Relaxed structures: amorphous Hf0.8Ba0.2O1.1N0.47 on GaN

The learned potential PET-MAD made the insulator by melting and quenching. DFT then relaxed each cell, the stacks only partly.

A periodic stack with two interfaces, and hydrogen caps where the channel is cut (Ba8Ga120H18Hf33N142O50), relaxed in r2SCAN:
371
Lattice="9.5674 5.5237 0 -9.5674 5.5237 0 0 0 46.9413" pbc="T T T"
Ga 3.175 5.561 0.026
Ga -6.368 5.493 0.092
Ga -0.007 5.538 0.055
Ga -3.261 5.59 0.083
Ga -0.008 0.01 0.33
N -3.156 1.825 0.632
N 3.191 1.844 0.64
N -0.022 1.871 0.625
N -1.628 4.62 0.636
N 1.576 4.599 0.641
N 7.958 4.607 0.628
N -4.79 4.583 0.693
N 4.78 4.64 0.664
N -3.187 7.437 0.652
N -0.004 7.382 0.654
N 3.2 7.408 0.652
N 1.579 10.121 0.676
Ga 3.197 1.849 2.578
Ga -0.005 1.868 2.615
Ga -4.781 4.592 2.613
Ga -1.601 4.604 2.586
Ga 1.596 4.605 2.589
Ga 4.784 4.606 2.579
Ga 7.945 4.593 2.605
Ga -3.193 7.382 2.585
Ga -0.003 7.37 2.587
Ga 3.196 7.372 2.583
Ga 6.38 7.359 2.566
Ga 1.607 10.113 2.636
N 0 0 3.237
N -4.784 2.762 3.237
N -1.595 2.762 3.237
N 1.595 2.762 3.237
N 4.784 2.762 3.237
N -6.378 5.524 3.237
N -3.189 5.524 3.237
N 0 5.524 3.237
N 3.189 5.524 3.237
N 6.378 5.524 3.237
N -1.595 8.286 3.237
N 1.595 8.286 3.237
Ga 0 0 5.194
Ga -4.784 2.762 5.194
Ga -1.595 2.762 5.194
Ga 1.595 2.762 5.194
Ga 4.784 2.762 5.194
Ga -6.378 5.524 5.194
Ga -3.189 5.524 5.194
Ga 0 5.524 5.194
Ga 3.189 5.524 5.194
Ga 6.378 5.524 5.194
Ga -1.595 8.286 5.194
Ga 1.595 8.286 5.194
N -3.189 1.841 5.835
N 0 1.841 5.835
N 3.189 1.841 5.835
N -7.973 4.603 5.835
N -4.784 4.603 5.835
N -1.595 4.603 5.835
N 1.595 4.603 5.835
N 4.784 4.603 5.835
N 7.973 4.603 5.835
N -3.189 7.365 5.835
N 0 7.365 5.835
N 3.189 7.365 5.835
Ga -3.189 1.841 7.792
Ga 0 1.841 7.792
Ga 3.189 1.841 7.792
Ga -7.973 4.603 7.792
Ga -4.784 4.603 7.792
Ga -1.595 4.603 7.792
Ga 1.595 4.603 7.792
Ga 4.784 4.603 7.792
Ga 7.973 4.603 7.792
Ga -3.189 7.365 7.792
Ga 0 7.365 7.792
Ga 3.189 7.365 7.792
N 0 0 8.432
N -4.784 2.762 8.432
N -1.595 2.762 8.432
N 1.595 2.762 8.432
N 4.784 2.762 8.432
N -6.378 5.524 8.432
N -3.189 5.524 8.432
N 0 5.524 8.432
N 3.189 5.524 8.432
N 6.378 5.524 8.432
N -1.595 8.286 8.432
N 1.595 8.286 8.432
Ga 0 0 10.389
Ga -4.784 2.762 10.389
Ga -1.595 2.762 10.389
Ga 1.595 2.762 10.389
Ga 4.784 2.762 10.389
Ga -6.378 5.524 10.389
Ga -3.189 5.524 10.389
Ga 0 5.524 10.389
Ga 3.189 5.524 10.389
Ga 6.378 5.524 10.389
Ga -1.595 8.286 10.389
Ga 1.595 8.286 10.389
N -3.189 1.841 11.029
N 0 1.841 11.029
N 3.189 1.841 11.029
N -7.973 4.603 11.029
N -4.784 4.603 11.029
N -1.595 4.603 11.029
N 1.595 4.603 11.029
N 4.784 4.603 11.029
N 7.973 4.603 11.029
N -3.189 7.365 11.029
N 0 7.365 11.029
N 3.189 7.365 11.029
H -3.189 1.841 12.049
H 0 1.841 12.049
H 3.189 1.841 12.049
H -7.973 4.603 12.049
H -1.595 4.603 12.049
H 4.784 4.603 12.049
H -3.189 7.365 12.049
H 0 7.365 12.049
H 3.189 7.365 12.049
H -3.189 1.841 16.009
H 0 1.841 16.009
H 3.189 1.841 16.009
H -7.973 4.603 16.009
H -1.595 4.603 16.009
H 4.784 4.603 16.009
H -3.189 7.365 16.009
H 0 7.365 16.009
H 3.189 7.365 16.009
N -3.189 1.841 17.029
N 0 1.841 17.029
N 3.189 1.841 17.029
N -7.973 4.603 17.029
N -4.784 4.603 17.029
N -1.595 4.603 17.029
N 1.595 4.603 17.029
N 4.784 4.603 17.029
N 7.973 4.603 17.029
N -3.189 7.365 17.029
N 0 7.365 17.029
N 3.189 7.365 17.029
Ga 0 0 17.669
Ga -4.784 2.762 17.669
Ga -1.595 2.762 17.669
Ga 1.595 2.762 17.669
Ga 4.784 2.762 17.669
Ga -6.378 5.524 17.669
Ga -3.189 5.524 17.669
Ga 0 5.524 17.669
Ga 3.189 5.524 17.669
Ga 6.378 5.524 17.669
Ga -1.595 8.286 17.669
Ga 1.595 8.286 17.669
N 0 0 19.626
N -4.784 2.762 19.626
N -1.595 2.762 19.626
N 1.595 2.762 19.626
N 4.784 2.762 19.626
N -6.378 5.524 19.626
N -3.189 5.524 19.626
N 0 5.524 19.626
N 3.189 5.524 19.626
N 6.378 5.524 19.626
N -1.595 8.286 19.626
N 1.595 8.286 19.626
Ga -3.189 1.841 20.266
Ga 0 1.841 20.266
Ga 3.189 1.841 20.266
Ga -7.973 4.603 20.266
Ga -4.784 4.603 20.266
Ga -1.595 4.603 20.266
Ga 1.595 4.603 20.266
Ga 4.784 4.603 20.266
Ga 7.973 4.603 20.266
Ga -3.189 7.365 20.266
Ga 0 7.365 20.266
Ga 3.189 7.365 20.266
N -3.189 1.841 22.223
N 0 1.841 22.223
N 3.189 1.841 22.223
N -7.973 4.603 22.223
N -4.784 4.603 22.223
N -1.595 4.603 22.223
N 1.595 4.603 22.223
N 4.784 4.603 22.223
N 7.973 4.603 22.223
N -3.189 7.365 22.223
N 0 7.365 22.223
N 3.189 7.365 22.223
Ga 0 0 22.863
Ga -4.784 2.762 22.863
Ga -1.595 2.762 22.863
Ga 1.595 2.762 22.863
Ga 4.784 2.762 22.863
Ga -6.378 5.524 22.863
Ga -3.189 5.524 22.863
Ga 0 5.524 22.863
Ga 3.189 5.524 22.863
Ga 6.378 5.524 22.863
Ga -1.595 8.286 22.863
Ga 1.595 8.286 22.863
N 0 0 24.82
N -4.784 2.762 24.82
N -1.595 2.762 24.82
N 1.595 2.762 24.82
N 4.784 2.762 24.82
N -6.378 5.524 24.82
N -3.189 5.524 24.82
N 0 5.524 24.82
N 3.189 5.524 24.82
N 6.378 5.524 24.82
N -1.595 8.286 24.82
N 1.595 8.286 24.82
Ga -0.008 1.868 25.418
Ga -1.596 4.609 25.449
Ga 3.179 7.367 25.393
Ga 6.37 7.358 25.429
Ga -1.606 10.113 25.378
Ga -7.941 4.597 25.489
Ga -4.781 4.586 25.523
Ga 1.619 4.606 25.516
Ga 4.788 4.605 25.479
Ga -6.374 7.351 25.529
Ga -3.197 7.372 25.461
Ga 0.006 7.359 25.464
N 6.344 7.311 27.336
N 3.101 7.406 27.263
N -1.548 10.068 27.281
N -0.058 1.882 27.369
N -1.578 4.607 27.373
N 4.831 4.621 27.424
N 0.017 7.32 27.406
N -3.21 7.395 27.395
N -4.745 4.508 27.522
N -7.937 4.641 27.543
N 1.709 4.594 27.53
N -6.37 7.306 27.525
Ga -0.029 0.03 27.704
Ga -1.713 2.769 27.986
Ga 0.043 5.475 28.032
Ga -3.15 5.55 28.041
Ga 4.725 8.098 28.023
Ga -1.564 8.26 27.979
Ga 1.581 2.708 28.135
Ga 4.766 2.788 28.097
Ga 6.476 5.508 28.055
Ga 3.339 5.667 28.074
Ga 1.581 8.26 28.086
Ga -6.254 5.478 28.339
O 4.236 6.807 29.48
O -2.152 2.845 29.777
N 7.134 5.422 29.796
O -3.035 5.909 29.832
O -1.446 8.292 29.827
O 1.117 2.351 29.873
O 4.737 3.073 29.939
O -0.108 5.254 29.86
O 1.709 8.198 29.9
O -5.844 5.309 30.165
Hf 6.416 3.728 30.756
Hf -0.385 3.351 30.893
Hf -1.237 6.525 31.034
Hf -3.979 4.753 31.239
Hf 6.651 6.82 31.196
Hf 3.141 7.629 31.204
Ba 0.389 10.4 31.19
O -4.457 2.778 31.5
Ba 3.162 2.041 31.949
N -1.151 1.693 32.046
N -1.942 4.803 31.966
O -2.552 7.83 32.113
N 2.977 5.915 32.236
N 6.103 5.046 32.309
N 0.931 3.454 32.428
O 0.207 6.846 32.4
O 2.327 8.896 32.588
O -4.346 5.569 32.972
Hf 1.333 5.218 33.312
Hf 4.404 5.223 33.586
N -0.512 9.682 33.578
Hf -0.239 2.334 33.746
Hf -2.446 5.483 33.919
Hf 0.916 8.319 33.865
Hf -2.445 8.939 33.932
O 1.139 1.028 34.292
O 5.118 3.451 34.309
O -0.748 4.253 34.539
O 2.719 4.468 34.528
O 5.024 6.731 34.705
O -1.946 7.197 34.672
O 1.028 6.557 34.89
Hf -0.098 10.804 35.431
N -1.32 1.606 35.451
O -3.152 4.598 35.535
O 1.444 9.353 35.525
Ba -5.506 3.565 35.719
O 7.446 4.534 35.724
Hf 6.341 6.261 36.082
Hf -1.701 3.461 36.324
Ba 3.762 2.91 36.534
Hf 1.018 6.163 36.839
N -3.301 2.397 37.243
O 5.139 5.179 37.358
N 2.59 7.374 37.419
O 0.102 10.598 37.436
N -0.508 4.556 37.612
N -0.332 7.458 37.565
O -3.617 6.852 37.689
O 2.231 4.621 37.836
Hf 1.439 9.12 37.996
O -6.346 4.797 38.12
Hf -1.797 6.125 38.192
Ba -2.092 9.408 38.403
Hf 3.657 6.016 38.492
Hf -4.866 5.894 39.012
Hf -3.34 2.579 39.228
O -5.695 7.713 39.176
N -3.187 4.645 39.312
Hf 0.807 4.266 39.437
O 7.32 6.44 39.756
N 0.71 9.141 39.879
N 4.549 7.252 40.006
N 1.532 6.036 40.109
O -1.58 6.924 40.05
O 4.236 4.733 40.262
O 1.742 2.919 40.524
O -0.827 4.127 40.613
Ba 0.238 0.536 40.744
Hf 0.195 7.542 40.913
O -4.372 6.407 40.996
Hf 3.935 2.774 41.086
Hf -2.479 5.336 41.236
Hf 6.006 5.721 41.239
Hf 3.095 6.192 41.485
N 5.866 3.842 42.23
O 3.054 4.416 42.544
O -6.636 7.098 42.494
O 1.66 7.238 42.524
N 7.653 6.059 42.561
O -0.452 8.812 42.57
O -2.983 3.935 42.73
N -1.172 6.081 42.748
N 4.838 6.63 42.728
Ba 0.634 3.654 42.876
Ba -6.089 3.596 43.445
Hf -2.11 9.712 43.438
Hf 6.503 7.259 43.907
Hf 0.103 7.391 44.009
Hf 4.445 4.787 44.056
Hf -2.016 4.919 44.254
Hf -6.377 7.208 44.409
N 6.387 5.454 44.946
O -1.613 2.968 45.006
N 4.6 2.959 45.013
O -1.379 8.429 45.047
O 1.542 2.518 45.096
O -4.446 2.733 45.117
O 1.52 8.293 45.114
O -6.424 5.423 45.205
O -0.202 5.626 45.154
O 3.118 5.642 45.171
O -3.4 5.782 45.215
Ga 6.353 5.521 46.838
Ga -4.749 2.756 46.907
Ga -1.621 2.791 46.893
Ga 1.595 2.773 46.925
Ga 4.793 2.824 46.869
Ga -1.587 8.293 46.89
Ga 1.603 8.279 46.923

A periodic stack with two interfaces, and hydrogen caps where the channel is cut (Ba8Ga120H18Hf33N142O50), relaxed in r2SCAN:
371
Lattice="9.5674 5.5237 0 -9.5674 5.5237 0 0 0 46.9806" pbc="T T T"
Ga -4.761 2.748 0.021
Ga 1.608 2.738 0
Ga -1.573 2.765 0.021
Ga 3.212 5.526 -0.001
Ga -1.557 8.298 0.049
Ga -3.172 5.506 0.069
Ga 0.041 5.544 0.092
Ga 6.418 5.527 0.075
N -4.758 4.589 0.632
N 1.636 4.596 0.649
N 4.805 4.597 0.608
N -6.354 7.365 0.601
N -3.178 7.368 0.608
N 3.212 7.364 0.638
N -3.172 1.849 0.67
N 0.012 1.838 0.66
N -7.929 4.612 0.655
N -1.561 4.617 0.66
N 0.023 7.379 0.667
N -1.57 10.124 0.662
Ga -3.189 1.848 2.608
Ga 0.003 1.838 2.591
Ga -7.964 4.608 2.575
Ga -4.791 4.603 2.58
Ga -1.592 4.603 2.609
Ga 1.605 4.597 2.597
Ga 4.783 4.598 2.579
Ga -6.375 7.359 2.558
Ga -3.192 7.369 2.582
Ga 0.007 7.372 2.608
Ga 3.19 7.368 2.588
Ga -1.585 10.13 2.602
N 0 0 3.237
N -4.784 2.762 3.237
N -1.595 2.762 3.237
N 1.595 2.762 3.237
N 4.784 2.762 3.237
N -6.378 5.524 3.237
N -3.189 5.524 3.237
N 0 5.524 3.237
N 3.189 5.524 3.237
N 6.378 5.524 3.237
N -1.595 8.286 3.237
N 1.595 8.286 3.237
Ga 0 0 5.194
Ga -4.784 2.762 5.194
Ga -1.595 2.762 5.194
Ga 1.595 2.762 5.194
Ga 4.784 2.762 5.194
Ga -6.378 5.524 5.194
Ga -3.189 5.524 5.194
Ga 0 5.524 5.194
Ga 3.189 5.524 5.194
Ga 6.378 5.524 5.194
Ga -1.595 8.286 5.194
Ga 1.595 8.286 5.194
N -3.189 1.841 5.834
N 0 1.841 5.834
N 3.189 1.841 5.834
N -7.973 4.603 5.834
N -4.784 4.603 5.834
N -1.595 4.603 5.834
N 1.595 4.603 5.834
N 4.784 4.603 5.834
N 7.973 4.603 5.834
N -3.189 7.365 5.834
N 0 7.365 5.834
N 3.189 7.365 5.834
Ga -3.189 1.841 7.791
Ga 0 1.841 7.791
Ga 3.189 1.841 7.791
Ga -7.973 4.603 7.791
Ga -4.784 4.603 7.791
Ga -1.595 4.603 7.791
Ga 1.595 4.603 7.791
Ga 4.784 4.603 7.791
Ga 7.973 4.603 7.791
Ga -3.189 7.365 7.791
Ga 0 7.365 7.791
Ga 3.189 7.365 7.791
N 0 0 8.432
N -4.784 2.762 8.432
N -1.595 2.762 8.432
N 1.595 2.762 8.432
N 4.784 2.762 8.432
N -6.378 5.524 8.432
N -3.189 5.524 8.432
N 0 5.524 8.432
N 3.189 5.524 8.432
N 6.378 5.524 8.432
N -1.595 8.286 8.432
N 1.595 8.286 8.432
Ga 0 0 10.389
Ga -4.784 2.762 10.389
Ga -1.595 2.762 10.389
Ga 1.595 2.762 10.389
Ga 4.784 2.762 10.389
Ga -6.378 5.524 10.389
Ga -3.189 5.524 10.389
Ga 0 5.524 10.389
Ga 3.189 5.524 10.389
Ga 6.378 5.524 10.389
Ga -1.595 8.286 10.389
Ga 1.595 8.286 10.389
N -3.189 1.841 11.029
N 0 1.841 11.029
N 3.189 1.841 11.029
N -7.973 4.603 11.029
N -4.784 4.603 11.029
N -1.595 4.603 11.029
N 1.595 4.603 11.029
N 4.784 4.603 11.029
N 7.973 4.603 11.029
N -3.189 7.365 11.029
N 0 7.365 11.029
N 3.189 7.365 11.029
H -3.189 1.841 12.049
H 0 1.841 12.049
H 3.189 1.841 12.049
H -7.973 4.603 12.049
H -1.595 4.603 12.049
H 4.784 4.603 12.049
H -3.189 7.365 12.049
H 0 7.365 12.049
H 3.189 7.365 12.049
H -3.189 1.841 16.009
H 0 1.841 16.009
H 3.189 1.841 16.009
H -7.973 4.603 16.009
H -1.595 4.603 16.009
H 4.784 4.603 16.009
H -3.189 7.365 16.009
H 0 7.365 16.009
H 3.189 7.365 16.009
N -3.189 1.841 17.029
N 0 1.841 17.029
N 3.189 1.841 17.029
N -7.973 4.603 17.029
N -4.784 4.603 17.029
N -1.595 4.603 17.029
N 1.595 4.603 17.029
N 4.784 4.603 17.029
N 7.973 4.603 17.029
N -3.189 7.365 17.029
N 0 7.365 17.029
N 3.189 7.365 17.029
Ga 0 0 17.669
Ga -4.784 2.762 17.669
Ga -1.595 2.762 17.669
Ga 1.595 2.762 17.669
Ga 4.784 2.762 17.669
Ga -6.378 5.524 17.669
Ga -3.189 5.524 17.669
Ga 0 5.524 17.669
Ga 3.189 5.524 17.669
Ga 6.378 5.524 17.669
Ga -1.595 8.286 17.669
Ga 1.595 8.286 17.669
N 0 0 19.626
N -4.784 2.762 19.626
N -1.595 2.762 19.626
N 1.595 2.762 19.626
N 4.784 2.762 19.626
N -6.378 5.524 19.626
N -3.189 5.524 19.626
N 0 5.524 19.626
N 3.189 5.524 19.626
N 6.378 5.524 19.626
N -1.595 8.286 19.626
N 1.595 8.286 19.626
Ga -3.189 1.841 20.266
Ga 0 1.841 20.266
Ga 3.189 1.841 20.266
Ga -7.973 4.603 20.266
Ga -4.784 4.603 20.266
Ga -1.595 4.603 20.266
Ga 1.595 4.603 20.266
Ga 4.784 4.603 20.266
Ga 7.973 4.603 20.266
Ga -3.189 7.365 20.266
Ga 0 7.365 20.266
Ga 3.189 7.365 20.266
N -3.189 1.841 22.223
N 0 1.841 22.223
N 3.189 1.841 22.223
N -7.973 4.603 22.223
N -4.784 4.603 22.223
N -1.595 4.603 22.223
N 1.595 4.603 22.223
N 4.784 4.603 22.223
N 7.973 4.603 22.223
N -3.189 7.365 22.223
N 0 7.365 22.223
N 3.189 7.365 22.223
Ga 0 0 22.863
Ga -4.784 2.762 22.863
Ga -1.595 2.762 22.863
Ga 1.595 2.762 22.863
Ga 4.784 2.762 22.863
Ga -6.378 5.524 22.863
Ga -3.189 5.524 22.863
Ga 0 5.524 22.863
Ga 3.189 5.524 22.863
Ga 6.378 5.524 22.863
Ga -1.595 8.286 22.863
Ga 1.595 8.286 22.863
N 0 0 24.82
N -4.784 2.762 24.82
N -1.595 2.762 24.82
N 1.595 2.762 24.82
N 4.784 2.762 24.82
N -6.378 5.524 24.82
N -3.189 5.524 24.82
N 0 5.524 24.82
N 3.189 5.524 24.82
N 6.378 5.524 24.82
N -1.595 8.286 24.82
N 1.595 8.286 24.82
Ga -0.018 1.864 25.45
Ga -7.967 4.621 25.405
Ga 1.594 4.585 25.396
Ga 7.952 4.595 25.439
Ga -0.027 7.353 25.412
Ga 3.204 7.357 25.404
Ga -3.171 1.836 25.522
Ga -4.777 4.605 25.472
Ga -1.589 4.608 25.548
Ga 4.77 4.602 25.535
Ga -6.363 7.368 25.488
Ga -3.205 7.381 25.528
N 1.586 4.473 27.276
N -0.08 1.864 27.382
N -4.765 4.585 27.412
N 7.908 4.58 27.358
N -6.356 7.329 27.43
N -0.04 7.352 27.36
N 3.158 7.382 27.355
N 1.568 10.134 27.357
N -3.174 1.837 27.499
N 4.68 4.655 27.532
N -3.234 7.439 27.505
N -1.549 4.674 27.574
Ga 1.544 8.285 27.707
Ga 1.566 2.655 27.949
Ga 9.491 5.531 27.857
Ga 4.761 8.279 28.016
Ga -6.37 5.478 28.093
Ga 0.185 5.542 28.079
Ga -3.225 5.573 28.132
Ga 2.986 5.574 28.053
Ga -1.591 8.309 28.09
Ga 6.357 5.472 28.153
Ga -1.59 2.813 28.291
Ga 4.701 2.819 28.293
N 1.542 5.903 29.534
O 9.456 5.556 29.663
O 1.446 2.495 29.845
O 4.568 7.937 29.838
N -6.488 5.359 29.945
O -3.51 5.833 29.926
O -1.13 8.435 29.89
N 6.492 5.335 30.073
N -1.776 2.9 30.205
N 4.424 2.952 30.236
Hf 2.013 4.292 30.715
Hf 6.176 7.223 30.722
Hf -8.112 6.164 30.872
Hf -5.084 6.493 31.013
Hf -1.13 10.065 31.081
Ba -1.407 6.302 31.365
Ba 2.627 8.066 31.463
Hf 5.189 4.348 31.619
O 3.382 5.253 31.796
O 0.759 9.795 31.897
Hf -0.83 2.96 32.02
N 0.662 4.304 32.135
O -2.504 9.186 32.304
N -0.423 1.007 32.385
O 5.636 6.461 32.428
N -6.855 6.399 32.46
O -3.979 6.249 32.692
O -2.211 3.619 33.321
O 4.657 3.222 33.366
O -1.736 6.758 33.837
Hf -8.714 5.665 33.876
Ba 2.43 4.381 34.187
Hf -5.669 6.548 34.184
Hf -3.024 8.282 34.176
Hf -2.97 5.2 34.379
O -5.03 4.68 34.602
Ba 6.659 6.854 34.792
O 0.758 9.474 34.927
N 2.107 1.305 35.177
O 7.052 4.335 35.195
O -0.523 0.691 35.38
N -4.046 7.039 35.495
O 0.944 4.015 36.043
O -2.115 5.124 36.149
Hf -0.738 9.62 36.323
Hf 0.526 2.165 36.389
Ba -6.558 4.562 37.058
N -1.584 7.846 37.098
Hf -3.169 6.444 37.253
O 5.485 6.888 37.301
O -1.323 2.69 37.433
O -3.997 4.379 37.717
O 7.612 5.056 37.948
Ba -0.078 5.351 37.867
N 0.478 9.656 38.024
N 1.338 1.754 38.179
O 3.76 4.305 38.249
Hf -3.081 2.807 38.27
Hf 5.619 5.175 38.402
O -4.901 6.849 38.445
Hf 3.142 2.457 38.742
Hf -1.333 8.523 39.038
Hf 0.114 0.305 39.114
N -2.309 6.631 39.569
N 6.317 3.77 39.91
O 5.412 6.363 40.019
O 0.174 7.419 40.136
O -1.442 1.287 40.225
O -7.831 5.481 40.222
O -3.197 3.407 40.28
O 3.143 8.277 40.272
O -0.425 4.469 40.452
Hf -3.912 7.484 40.507
O -0.689 9.91 40.532
O 3.544 2.528 40.664
Hf 1.369 9.138 40.793
Ba 2.928 5.159 40.904
Hf -1.427 2.973 41.312
Hf 6.977 5.249 41.286
Hf -1.131 6.248 41.35
Hf 4.833 8.098 41.304
N -2.96 7.099 42.258
O 5.218 4.85 42.427
N -3.107 1.817 42.688
O -4.798 4.057 42.66
N 1.608 9.663 42.713
O -0.217 2.125 42.784
O -1.667 4.501 42.783
O 3.408 7.049 42.808
O 0.041 7.212 42.839
O 1.401 4.691 42.883
O 8.022 4.779 42.945
Ba -7.178 6.861 43.01
Hf 4.932 6.082 43.916
Hf -3.189 3.754 44.008
Hf 1.61 6.435 43.974
Hf -0.008 9.217 43.95
Hf -1.435 0.947 44.141
Hf -6.42 3.735 44.058
Hf 0.107 3.75 44.137
Hf -3.106 7.34 44.263
N -6.237 5.387 45
O -4.606 8.266 45.047
O 1.438 2.772 45.143
N -1.635 2.867 45.098
O -3.102 5.507 45.121
O 3.291 5.65 45.095
O -1.539 8.196 45.131
N 1.58 8.206 45.077
O 4.866 8.204 45.066
N -0.063 10.913 45.099
O 0.252 5.483 45.21
O 6.457 5.732 45.191
Ga -6.356 5.526 46.83
Ga 4.777 2.763 46.901
Ga -9.507 5.517 46.956
Ga 1.617 8.311 46.965
